Relaxed structures from a DFT study of a C dangling bond (backed by three C, a C on a Si site of the top layer) near the interface of SiO2 on the polar faces of 4H-SiC (model 4)

They can include metastable forms and reference structures, such as a clean host or a free molecule. Learned potentials proposed many of the starting structures, and made any amorphous part.

A reaction's end (C92H9O62Si118, charge +1), relaxed in HSE06:
281
Lattice="11.0972 0 0 -0.4268 11.089 0 -0.2095 -0.4619 25.8273" pbc="T T T"
C 10.214 9.212 0.568
C 1.644 0.392 0.731
C 9.737 1.123 0.734
C 6.71 1.916 0.704
C 0.761 3.329 0.727
C 8.883 4.123 0.659
C 7.174 9.961 0.679
C 3.769 2.572 0.849
C 5.922 4.712 0.821
C 2.945 5.532 0.797
C -0.041 6.281 0.779
C 8.047 7.029 0.807
C 5.07 7.735 0.844
C 2.184 8.562 0.776
C 4.179 10.663 0.762
Si 6.317 0.149 1.267
Si 8.45 2.373 1.309
Si 1.682 6.79 1.323
Si 9.771 7.519 1.325
Si 0.805 9.744 1.325
Si 8.918 10.457 1.265
Si 3.349 0.839 1.393
Si 0.35 1.607 1.36
Si 2.478 3.816 1.371
Si 10.593 4.57 1.354
Si 7.627 5.303 1.39
Si 4.646 6.003 1.377
Si 6.771 8.238 1.394
Si 5.446 3.055 1.534
Si 3.842 8.969 1.532
C 6.354 0.126 3.205
C 0.366 1.597 3.248
C 8.473 2.349 3.223
C 10.605 4.557 3.248
C 1.666 6.79 3.235
C 9.768 7.523 3.231
C 0.797 9.723 3.228
C 8.914 10.459 3.19
C 3.357 0.844 3.281
C 2.492 3.811 3.269
C 7.628 5.292 3.278
C 4.66 6.015 3.278
C 6.779 8.256 3.278
C 5.48 3.058 3.366
C 3.812 8.984 3.365
Si 9.752 1.102 3.845
Si 1.644 0.36 3.873
Si 6.784 1.831 3.891
Si 3.762 2.571 3.918
Si 0.785 3.323 3.876
Si 8.907 4.06 3.88
Si 5.929 4.797 3.92
Si 2.935 5.541 3.872
Si -0.049 6.29 3.854
Si 8.065 7.024 3.88
Si 5.09 7.74 3.921
Si 2.078 8.498 3.892
Si 10.186 9.238 3.856
Si 7.206 9.984 3.853
Si 4.233 10.725 3.901
C 9.755 1.101 5.748
C -0.054 6.282 5.75
C 1.649 0.363 5.764
C 6.785 1.834 5.782
C 3.78 2.575 5.793
C 0.79 3.318 5.763
C 8.91 4.053 5.77
C 5.931 4.797 5.795
C 2.935 5.54 5.76
C 8.06 7.018 5.77
C 5.08 7.752 5.795
C 2.076 8.5 5.775
C 10.187 9.241 5.751
C 7.205 9.983 5.755
C 4.228 10.722 5.784
Si 8.06 0.607 6.405
Si 5.076 1.349 6.413
Si 2.07 2.092 6.395
Si 10.185 2.821 6.396
Si 7.21 3.561 6.41
Si 4.215 4.306 6.391
Si 1.224 5.045 6.375
Si 9.338 5.781 6.385
Si 6.353 6.521 6.411
Si 3.363 7.264 6.393
Si 0.367 8.007 6.386
Si 8.481 8.748 6.384
Si 5.505 9.485 6.407
Si 2.513 10.227 6.393
Si 10.61 10.965 6.383
C -0.055 -0.118 8.28
C 8.059 0.607 8.307
C 5.079 1.343 8.31
C 2.077 2.1 8.284
C 10.188 2.818 8.306
C 7.212 3.561 8.311
C 4.221 4.3 8.274
C 1.227 5.043 8.265
C 9.334 5.778 8.28
C 6.341 6.52 8.297
C 3.363 7.262 8.282
C 0.368 8.007 8.283
C 8.478 8.746 8.281
C 5.504 9.484 8.31
C 2.515 10.227 8.287
Si 1.66 0.378 8.886
Si 9.758 1.093 8.934
Si 6.784 1.839 8.937
Si 3.793 2.579 8.888
Si 0.797 3.331 8.907
Si 8.92 4.058 8.927
Si 5.921 4.79 8.907
Si 2.94 5.526 8.873
Si -0.052 6.269 8.878
Si 8.047 7.013 8.887
Si 5.065 7.759 8.917
Si 2.087 8.497 8.888
Si 10.183 9.249 8.888
Si 7.213 9.976 8.933
Si 4.22 10.707 8.934
C 2.945 5.511 10.746
C 1.668 0.39 10.763
C 6.785 1.84 10.839
C 3.799 2.571 10.764
C 0.798 3.337 10.818
C 8.926 4.062 10.839
C 5.914 4.783 10.796
C -0.045 6.268 10.757
C 8.041 7.011 10.76
C 5.061 7.761 10.816
C 2.088 8.491 10.77
C 10.189 9.254 10.771
C 7.214 9.978 10.841
C 4.219 10.701 10.846
C 9.753 1.089 10.851
Si 1.674 6.746 11.346
Si 9.765 7.51 11.318
Si 0.815 9.748 11.345
Si 3.376 0.876 11.422
Si 0.373 1.599 11.395
Si 5.477 3.056 11.436
Si 2.538 3.787 11.39
Si 7.616 5.287 11.408
Si 4.631 6.024 11.391
Si 6.781 8.25 11.425
Si 6.358 0.116 11.476
Si 8.487 2.343 11.481
Si 10.627 4.586 11.472
Si 3.767 8.972 11.477
Si 8.917 10.44 11.51
C 9.761 7.506 13.136
C 1.711 6.689 13.194
C 0.856 9.799 13.188
C 3.413 1.034 13.347
C 0.36 1.606 13.279
C 2.656 3.658 13.306
C 7.578 5.271 13.294
C 4.608 6.025 13.27
C 6.789 8.241 13.318
C 6.357 0.119 13.378
C 8.47 2.357 13.41
C 5.313 3.007 13.355
C 10.662 4.608 13.499
C 3.741 8.972 13.454
C 8.93 10.409 13.549
Si 1.689 0.404 13.839
C 3.791 2.567 13.769
Si 0.873 3.293 13.824
Si 8.109 7.012 13.813
Si 5.824 4.77 13.887
Si 2.944 5.46 13.87
Si 0.014 6.489 13.926
Si 5.099 7.707 13.923
Si 1.915 8.425 13.915
Si 10.359 9.099 13.926
Si 9.772 1.105 13.975
Si 6.733 1.857 14.005
Si 8.867 4.112 14.014
Si 4.2 10.749 13.966
Si 7.136 9.933 14.064
H 3.784 2.583 14.862
C 0.396 8.017 15.136
O 8.452 6.974 15.422
O 1.511 0.407 15.505
O 5.659 4.894 15.516
O 2.774 5.347 15.514
O 5.378 7.495 15.537
O 10.063 1.24 15.62
O 6.925 1.925 15.633
O 0.936 2.974 15.63
O 8.636 4.35 15.639
O 4.241 10.672 15.608
O 6.748 9.856 15.687
H 1.626 3.438 16.13
Si 0.451 1.392 16.205
H 0.397 8.076 16.218
Si 8.478 5.746 16.481
Si 5.633 6.202 16.49
Si 5.433 10.207 16.613
Si 2.913 5.533 17.123
Si 6.706 1.845 17.23
O 7.061 6.015 17.279
O 9.809 5.744 17.384
O 1.45 6.113 17.523
O 4.32 6.274 17.452
O 6.239 0.353 17.565
O 5.489 2.848 17.559
O 0.583 1.432 17.772
O 4.84 9.201 17.758
O 3.176 4.107 17.853
O 7.993 2.029 18.206
Si -0.019 6.227 18.241
Si 4.449 3.424 18.642
O -0.353 7.778 18.564
O 10.488 10.384 19.138
Si 0.225 0.866 19.264
Si 4.568 9.623 19.318
O 3.929 -0.256 19.479
O 3.699 2.289 19.456
O 0.058 5.248 19.543
Si -0.029 8.954 19.628
O 5.37 4.31 19.653
O 10.095 1.78 19.79
Si 8.47 1.97 19.773
O 1.57 9.012 19.76
O 5.953 9.985 20.004
O 1.573 0.942 20.141
Si 3.197 0.978 20.209
O 2.242 6.476 20.226
O 4.011 8.367 20.18
O 7.897 3.382 20.365
Si 2.517 8.026 20.627
O 7.932 0.761 20.718
Si 6.423 3.904 20.841
Si 1.08 5.465 20.766
O 8.251 9.293 20.953
O 10.559 8.492 21.086
Si 7.049 10.344 21.094
O 1.797 4.165 21.409
O 5.787 2.618 21.575
O 8.564 6.764 21.737
O 3.642 1.115 21.765
O 6.538 5.16 21.843
Si 9.143 8.271 21.814
O 0.382 6.192 22.026
O 2.135 8.212 22.201
Si 4.572 2.191 22.527
O 6.53 10.069 22.606
Si 7.475 6.111 22.749
O 3.789 3.542 22.943
Si 2.433 4.378 22.907
Si 1.375 7.03 23.03
O 2.59 5.957 23.303
O 6.622 7.381 23.376
O 9.191 8.575 23.415
Si 6.233 8.945 23.745
O 5.206 1.575 23.888
O 8.211 5.171 23.887
O 4.629 9.034 23.971
O 0.975 1.428 24.133
O 7.655 2.55 24.07
O 10.12 3.274 24.11
O 1.478 3.912 24.093
O -0.018 10.062 24.095
O 2.966 -0.342 24.169
O 0.326 7.472 24.177
Si 10.375 8.685 24.529
Si 8.647 3.739 24.591
Si 1.469 0.007 24.704
Si 0.466 2.848 24.708
Si 6.273 2.285 24.881
Si 3.459 9.626 24.902
O 7.026 9.452 25.066
O 5.748 3.839 25.249
O 2.446 8.335 25.232
H 9.537 0.674 25.463
H 2.769 5.079 25.534
H -0.251 5.807 25.513
H 7.8 6.56 25.544
H 3.63 2.12 25.584
H 4.798 7.282 25.579

A reaction's end (C92H9O62Si118, charge +1), relaxed in HSE06:
281
Lattice="11.0972 0 0 -0.4268 11.089 0 -0.2095 -0.4619 25.8273" pbc="T T T"
C 10.215 9.211 0.565
C 1.644 0.392 0.731
C 9.737 1.123 0.734
C 6.711 1.919 0.703
C 0.762 3.33 0.727
C 8.885 4.123 0.664
C 7.175 9.962 0.678
C 3.769 2.574 0.848
C 5.922 4.714 0.821
C 2.945 5.534 0.796
C -0.042 6.281 0.779
C 8.046 7.031 0.81
C 5.069 7.736 0.844
C 2.185 8.564 0.775
C 4.18 10.665 0.763
Si 6.317 0.151 1.264
Si 8.45 2.373 1.308
Si 1.681 6.791 1.319
Si 9.77 7.521 1.323
Si 0.804 9.744 1.322
Si 8.919 10.456 1.261
Si 3.348 0.84 1.39
Si 0.35 1.608 1.356
Si 2.478 3.817 1.368
Si 10.594 4.57 1.353
Si 7.627 5.304 1.389
Si 4.646 6.004 1.375
Si 6.771 8.24 1.393
Si 5.446 3.057 1.531
Si 3.841 8.971 1.531
C 6.352 0.128 3.205
C 0.363 1.598 3.247
C 8.471 2.35 3.223
C 10.603 4.558 3.248
C 1.663 6.791 3.233
C 9.765 7.525 3.231
C 0.795 9.724 3.227
C 8.911 10.46 3.19
C 3.355 0.845 3.28
C 2.49 3.813 3.268
C 7.625 5.294 3.278
C 4.657 6.017 3.277
C 6.777 8.258 3.278
C 5.478 3.06 3.365
C 3.81 8.985 3.365
Si 9.749 1.103 3.842
Si 1.641 0.361 3.869
Si 6.782 1.832 3.888
Si 3.759 2.573 3.914
Si 0.782 3.325 3.872
Si 8.905 4.061 3.878
Si 5.927 4.798 3.916
Si 2.932 5.543 3.868
Si -0.052 6.292 3.852
Si 8.062 7.025 3.878
Si 5.087 7.742 3.919
Si 2.075 8.499 3.889
Si 10.183 9.239 3.854
Si 7.204 9.986 3.851
Si 4.231 10.726 3.897
C 9.751 1.103 5.748
C -0.059 6.284 5.749
C 1.644 0.363 5.761
C 6.781 1.837 5.78
C 3.775 2.577 5.791
C 0.784 3.321 5.76
C 8.905 4.055 5.77
C 5.927 4.799 5.793
C 2.929 5.543 5.758
C 8.055 7.02 5.77
C 5.075 7.753 5.796
C 2.071 8.502 5.774
C 10.182 9.243 5.75
C 7.2 9.985 5.755
C 4.223 10.723 5.782
Si 8.055 0.609 6.402
Si 5.072 1.35 6.406
Si 2.062 2.093 6.387
Si 10.181 2.823 6.394
Si 7.206 3.563 6.407
Si 4.21 4.309 6.384
Si 1.218 5.047 6.372
Si 9.333 5.783 6.385
Si 6.349 6.523 6.409
Si 3.357 7.266 6.39
Si 0.361 8.008 6.385
Si 8.476 8.749 6.383
Si 5.5 9.487 6.404
Si 2.507 10.228 6.388
Si 10.605 10.966 6.38
C -0.064 -0.116 8.28
C 8.05 0.61 8.306
C 5.073 1.345 8.304
C 2.066 2.102 8.277
C 10.181 2.821 8.306
C 7.206 3.563 8.311
C 4.215 4.304 8.267
C 1.22 5.045 8.262
C 9.327 5.78 8.28
C 6.335 6.522 8.298
C 3.356 7.263 8.282
C 0.36 8.009 8.282
C 8.47 8.748 8.281
C 5.496 9.488 8.31
C 2.508 10.229 8.285
Si 1.65 0.379 8.879
Si 9.749 1.095 8.934
Si 6.777 1.842 8.93
Si 3.783 2.582 8.86
Si 0.789 3.335 8.904
Si 8.916 4.061 8.931
Si 5.915 4.792 8.899
Si 2.931 5.528 8.868
Si -0.06 6.271 8.88
Si 8.041 7.015 8.888
Si 5.058 7.763 8.915
Si 2.077 8.498 8.887
Si 10.175 9.251 8.89
Si 7.206 9.978 8.932
Si 4.21 10.71 8.927
C 3.786 2.575 10.737
C 2.936 5.512 10.748
C 1.654 0.393 10.762
C 9.737 1.091 10.844
C 6.773 1.844 10.845
C 0.789 3.34 10.817
C 8.921 4.063 10.84
C 5.905 4.786 10.798
C -0.054 6.268 10.757
C 8.032 7.012 10.76
C 5.053 7.767 10.812
C 2.078 8.492 10.768
C 10.18 9.256 10.771
C 7.205 9.982 10.838
C 4.207 10.706 10.852
Si 1.66 6.749 11.349
Si 9.758 7.511 11.322
Si 0.805 9.747 11.348
Si 3.357 0.88 11.379
Si 0.352 1.605 11.4
Si 5.463 3.06 11.39
Si 2.52 3.789 11.362
Si 7.614 5.288 11.412
Si 4.622 6.035 11.387
Si 6.774 8.253 11.427
Si 6.353 0.115 11.478
Si 8.481 2.348 11.489
Si 10.622 4.587 11.495
Si 3.753 8.972 11.478
Si 8.91 10.443 11.516
C 9.755 7.504 13.138
C 1.707 6.68 13.192
C 0.857 9.805 13.187
C 0.329 1.608 13.253
C 2.684 3.613 13.334
C 7.563 5.263 13.293
C 4.601 6.041 13.255
C 6.782 8.244 13.318
C 6.353 0.115 13.376
C 3.411 1.095 13.375
C 8.446 2.358 13.412
C 5.237 2.991 13.385
C 3.729 8.983 13.447
C 3.777 2.568 13.492
C 10.663 4.603 13.497
C 8.92 10.407 13.543
Si 8.101 7.011 13.818
Si 1.634 0.426 13.853
Si 5.802 4.794 13.886
Si 2.954 5.463 13.876
Si 0.007 6.478 13.931
Si 5.093 7.719 13.924
Si 1.903 8.423 13.92
Si 10.354 9.101 13.931
Si 9.762 1.101 13.999
Si 6.723 1.839 14.016
Si 0.847 3.256 13.958
Si 8.865 4.11 14.025
Si 4.208 10.752 13.966
Si 7.14 9.931 14.07
C 0.388 8.014 15.134
O 8.44 6.974 15.423
O 1.453 0.416 15.489
O 5.646 4.9 15.506
O 2.803 5.387 15.496
O 5.372 7.501 15.53
O 10.036 1.213 15.624
O 6.894 1.946 15.633
O 0.873 2.997 15.59
O 8.61 4.355 15.642
O 4.231 10.655 15.598
O 6.744 9.877 15.69
Si 0.449 1.521 16.172
H 3.558 1.617 16.23
H 3.435 2.349 16.24
H 0.393 8.075 16.215
Si 8.457 5.749 16.49
Si 5.603 6.206 16.493
Si 5.428 10.223 16.62
Si 2.888 5.489 17.115
Si 6.721 1.871 17.246
O 7.035 6.022 17.274
O 9.778 5.75 17.398
O 4.287 6.28 17.434
O 1.432 6.09 17.507
O 6.188 0.394 17.553
O 5.591 2.946 17.621
O 0.559 1.443 17.75
O 4.858 9.206 17.759
O 3.209 4.128 17.919
O 8.032 1.984 18.198
Si -0.026 6.213 18.235
O -0.343 7.771 18.557
Si 4.487 3.458 18.679
O 10.508 10.385 19.138
Si 0.242 0.876 19.23
Si 4.574 9.614 19.323
O 3.93 -0.274 19.48
O 3.785 2.269 19.459
O 0.048 5.245 19.544
Si -0.017 8.953 19.615
O 5.372 4.346 19.721
O 10.116 1.774 19.806
Si 8.496 1.958 19.772
O 1.582 9.001 19.755
O 5.959 9.988 20.003
O 1.598 0.96 20.106
Si 3.215 0.978 20.195
O 2.244 6.464 20.226
O 4.023 8.352 20.18
O 7.906 3.369 20.351
Si 2.524 8.014 20.621
O 7.949 0.754 20.722
Si 1.079 5.456 20.759
Si 6.445 3.894 20.865
O 8.251 9.278 20.948
O 10.568 8.488 21.077
Si 7.059 10.341 21.091
O 1.795 4.156 21.408
O 5.818 2.599 21.592
O 8.577 6.758 21.742
O 3.65 1.108 21.759
Si 9.154 8.266 21.805
O 6.57 5.134 21.886
O 0.384 6.182 22.025
O 2.142 8.202 22.198
Si 4.582 2.183 22.52
O 6.538 10.066 22.605
Si 7.495 6.112 22.765
O 3.802 3.54 22.927
Si 2.442 4.37 22.898
Si 1.379 7.021 23.021
O 2.593 5.948 23.303
O 6.635 7.381 23.385
O 9.2 8.573 23.409
Si 6.242 8.946 23.743
O 5.204 1.574 23.894
O 8.235 5.186 23.913
O 4.638 9.034 23.975
O 0.965 1.42 24.134
O 7.659 2.559 24.074
O 10.128 3.281 24.115
O 1.501 3.895 24.094
O -0.007 10.053 24.094
O 2.971 -0.339 24.171
O 0.335 7.465 24.176
Si 10.382 8.677 24.521
Si 8.655 3.744 24.597
Si 1.472 0.004 24.701
Si 0.473 2.846 24.706
Si 6.273 2.29 24.877
Si 3.464 9.627 24.899
O 7.032 9.457 25.066
O 5.747 3.843 25.25
O 2.45 8.337 25.234
H 9.537 0.675 25.462
H 2.767 5.08 25.533
H -0.252 5.808 25.512
H 7.798 6.561 25.547
H 3.63 2.121 25.583
H 4.799 7.285 25.58
